Relaxed surfaces of MoTi4TeB2H (I4/mcm)

Miller indices refer to the conventional cell with roughly a = 6.2 Å, c = 11.9 Å. A slab's termination, or an adsorbate's site, needn't be the most stable one. Unless it was free, the lattice is the bulk crystal's, which may come from another functional.

A (001) slab (8 B, 4 H, 4 Mo, 4 Te and 16 Ti atoms), relaxed in r2SCAN with the first 18 atoms held:
36
Lattice="6.1812 0 0 0 6.1812 0 0 0 25.0934" pbc="T T F"
Mo 0 0 10.311
B 3.792 0.702 10.311
B 0.702 2.389 10.311
Mo 3.091 3.091 10.311
B 5.479 3.792 10.311
B 2.389 5.479 10.311
Ti 2.064 1.026 11.822
Ti 5.155 2.064 11.822
Ti 1.026 4.117 11.822
Ti 4.117 5.155 11.822
Te 0 0 13.271
H 3.091 0 13.271
H 0 3.091 13.271
Te 3.091 3.091 13.271
Ti 4.117 1.026 14.721
Ti 1.026 2.064 14.721
Ti 5.155 4.117 14.721
Ti 2.064 5.155 14.721
Te 0 0 7.277
Te 3.091 3.091 7.277
H 3.091 0 7.714
H 0 3.091 7.714
Ti 2.064 1.026 8.835
Ti 5.155 2.064 8.835
Ti 1.026 4.117 8.835
Ti 4.117 5.155 8.835
Mo 0 0 16.237
Mo 3.091 3.091 16.237
B 2.414 0.677 16.259
B 5.504 2.414 16.259
B 0.677 3.767 16.259
B 3.767 5.504 16.259
Ti 4.198 1.107 17.674
Ti 1.107 1.983 17.674
Ti 5.074 4.198 17.674
Ti 1.983 5.074 17.674
